Relaxed structures: R-3m Sb(0001) on Pm-3m HoRh(110)

8 cells of Sb(0001) on 8 of HoRh(110), with [5-4-10] along [1-13]; the film is strained by +2.3% and −3.1% in the plane and +0.4% along its normal. The learned potential PET-MAD placed the film on the substrate, for up to three pairs of terminations. DFT then relaxed up to 6 Å on each side of the interface, with the rest of the substrate held and the rest of the film rigid, and the same atoms of each slab alone.

The interface (Ho40Rh40Sb64), relaxed in r2SCAN+rVV10:
144
Lattice="-10.1227 -4.7719 0 6.7485 -9.5438 0 0 0 38.4" pbc="T T F"
Ho -3.373 -9.545 6.665
Ho 0.001 -9.545 6.665
Ho 3.376 -9.545 6.665
Ho -6.747 -4.773 6.665
Ho -3.373 -4.773 6.665
Ho 0.001 -4.773 6.665
Ho 3.376 -4.773 6.665
Ho 0.002 -0.001 6.665
Rh -1.685 -11.938 6.932
Rh -5.059 -7.166 6.932
Rh -1.685 -7.166 6.932
Rh 1.69 -7.166 6.932
Rh 5.064 -7.166 6.932
Rh -5.059 -2.394 6.932
Rh -1.685 -2.394 6.932
Rh 1.69 -2.394 6.932
Rh -5.061 -9.547 9.07
Rh -1.687 -9.547 9.07
Rh 1.687 -9.547 9.07
Rh 5.062 -9.547 9.07
Rh -8.435 -4.775 9.07
Rh -5.061 -4.775 9.07
Rh -1.687 -4.775 9.07
Rh 1.687 -4.775 9.07
Ho -3.372 -11.932 9.156
Ho 0.002 -11.932 9.156
Ho -6.746 -7.16 9.156
Ho -3.372 -7.16 9.156
Ho 0.003 -7.16 9.156
Ho 3.377 -7.16 9.156
Ho -3.372 -2.388 9.156
Ho 0.002 -2.388 9.156
Rh -1.687 -11.93 11.571
Ho -3.374 -9.544 11.571
Ho 0 -9.544 11.571
Ho 3.374 -9.544 11.571
Rh -5.061 -7.158 11.571
Rh -1.687 -7.158 11.571
Rh 1.687 -7.158 11.571
Rh 5.061 -7.158 11.571
Ho -6.749 -4.772 11.571
Ho -3.374 -4.772 11.571
Ho 0 -4.772 11.571
Ho 3.374 -4.772 11.571
Rh -5.061 -2.386 11.571
Rh -1.687 -2.386 11.571
Rh 1.687 -2.386 11.571
Ho 0 0 11.571
Ho -3.353 -7.13 13.833
Ho -3.404 -11.913 13.893
Ho 0.004 -11.896 13.896
Rh -1.679 -9.544 13.933
Ho 0.044 -7.236 13.895
Ho -6.744 -7.121 13.906
Rh -1.647 -4.788 13.95
Ho -3.346 -2.43 13.884
Ho 0.013 -2.385 13.913
Rh 1.704 -9.599 14.021
Rh 5.028 -9.573 14.025
Rh -5.045 -9.478 14.027
Rh -8.447 -4.759 13.966
Rh -5.055 -4.771 13.974
Rh 1.784 -4.725 13.977
Ho 3.38 -7.101 14.25
Rh -1.639 -7.121 16.03
Rh -1.741 -12.027 16.058
Rh -4.878 -6.989 16.145
Rh -8.448 -6.996 16.215
Rh -5.059 -2.547 16.165
Rh -1.641 -2.446 16.177
Rh -4.626 -11.594 16.348
Ho -3.178 -9.356 16.347
Ho 0.257 -4.846 16.292
Ho 6.626 -9.579 16.431
Rh 1.147 -7.672 16.358
Ho -3.247 -4.781 16.424
Ho -6.761 -4.74 16.384
Ho 3.272 -9.874 16.455
Ho -6.565 -9.032 16.669
Ho -0.027 -10 16.912
Sb 3.319 -7.144 17.719
Sb -2.788 -11.811 18.44
Sb -0.544 -7.112 18.385
Sb -4.118 -7.274 18.627
Sb -1.253 -3.571 18.579
Sb -5.126 -2.972 18.75
Sb -8.109 -6.417 18.775
Sb 4.668 -9.637 19.206
Sb 1.853 -5.283 19.266
Sb -2.007 -9.206 19.727
Sb 1.848 -9.965 19.992
Sb -7.554 -3.815 20.104
Sb -3.323 -4.773 20.168
Sb -6.304 -8.114 20.329
Sb -4.952 -11.958 20.552
Sb -0.261 -1.844 20.604
Sb -3.246 -13.609 22.443
Sb -0.179 -10.765 22.509
Sb 2.792 -7.784 22.512
Sb -1.468 -6.577 22.529
Sb -5.74 -5.39 22.514
Sb -2.74 -2.437 22.521
Sb -4.405 -9.543 22.575
Sb 1.488 -3.601 22.579
Sb -2.613 -11.321 24.064
Sb 4.557 -9.532 24.064
Sb 0.339 -8.339 24.064
Sb -3.878 -7.146 24.064
Sb -8.096 -5.953 24.064
Sb 3.292 -5.357 24.064
Sb -0.926 -4.164 24.064
Sb -5.144 -2.971 24.064
Sb -4.993 -11.931 26.332
Sb 2.177 -10.141 26.332
Sb -2.041 -8.948 26.332
Sb -6.258 -7.755 26.332
Sb 0.912 -5.966 26.332
Sb -3.306 -4.773 26.332
Sb -7.524 -3.58 26.332
Sb -0.354 -1.791 26.332
Sb -3.187 -13.691 27.828
Sb -0.235 -10.709 27.828
Sb -4.453 -9.516 27.828
Sb 2.717 -7.727 27.828
Sb -1.5 -6.534 27.828
Sb -5.718 -5.341 27.828
Sb 1.452 -3.551 27.828
Sb -2.766 -2.358 27.828
Sb -2.68 -11.245 30.167
Sb 4.49 -9.456 30.167
Sb 0.273 -8.263 30.167
Sb -3.945 -7.07 30.167
Sb -8.163 -5.877 30.167
Sb 3.225 -5.28 30.167
Sb -0.993 -4.087 30.167
Sb -5.21 -2.895 30.167
Sb -0.875 -13.006 31.677
Sb -5.093 -11.813 31.677
Sb 2.078 -10.023 31.677
Sb -2.14 -8.83 31.677
Sb -6.358 -7.637 31.677
Sb 0.812 -5.848 31.677
Sb -3.406 -4.655 31.677
Sb -0.453 -1.673 31.677

The strained slab of R-3m Sb(0001) alone (Sb64), relaxed in r2SCAN+rVV10:
64
Lattice="-10.1227 -4.7719 0 6.7485 -9.5438 0 0 0 26.88" pbc="T T F"
Sb -2.402 -11.434 6.951
Sb 4.768 -9.644 6.951
Sb 0.55 -8.451 6.951
Sb -3.668 -7.258 6.951
Sb -7.885 -6.065 6.951
Sb 3.502 -5.469 6.951
Sb -0.715 -4.276 6.951
Sb -4.933 -3.083 6.951
Sb -4.809 -12.008 8.472
Sb 2.361 -10.219 8.472
Sb -1.857 -9.026 8.472
Sb -6.074 -7.833 8.472
Sb 1.096 -6.043 8.472
Sb -3.122 -4.851 8.472
Sb -7.34 -3.658 8.472
Sb -0.17 -1.868 8.472
Sb -3.046 -13.736 10.799
Sb -0.094 -10.753 10.799
Sb -4.311 -9.56 10.799
Sb 2.859 -7.771 10.799
Sb -1.359 -6.578 10.799
Sb -5.577 -5.385 10.799
Sb 1.593 -3.595 10.799
Sb -2.624 -2.402 10.799
Sb -2.506 -11.32 12.309
Sb 4.664 -9.531 12.309
Sb 0.447 -8.338 12.309
Sb -3.771 -7.145 12.309
Sb -7.989 -5.952 12.309
Sb 3.399 -5.355 12.309
Sb -0.819 -4.162 12.309
Sb -5.036 -2.969 12.309
Sb -4.886 -11.93 14.577
Sb 2.284 -10.14 14.577
Sb -1.933 -8.947 14.577
Sb -6.151 -7.754 14.577
Sb 1.019 -5.965 14.577
Sb -3.199 -4.772 14.577
Sb -7.417 -3.579 14.577
Sb -0.246 -1.789 14.577
Sb -3.08 -13.69 16.073
Sb -0.128 -10.708 16.073
Sb -4.346 -9.515 16.073
Sb 2.825 -7.725 16.073
Sb -1.393 -6.532 16.073
Sb -5.611 -5.339 16.073
Sb 1.559 -3.55 16.073
Sb -2.658 -2.357 16.073
Sb -2.572 -11.244 18.412
Sb 4.598 -9.455 18.412
Sb 0.38 -8.262 18.412
Sb -3.838 -7.069 18.412
Sb -8.056 -5.876 18.412
Sb 3.332 -5.279 18.412
Sb -0.885 -4.086 18.412
Sb -5.103 -2.893 18.412
Sb -0.768 -13.005 19.922
Sb -4.986 -11.812 19.922
Sb 2.185 -10.022 19.922
Sb -2.033 -8.829 19.922
Sb -6.251 -7.636 19.922
Sb 0.919 -5.847 19.922
Sb -3.298 -4.654 19.922
Sb -0.346 -1.671 19.922
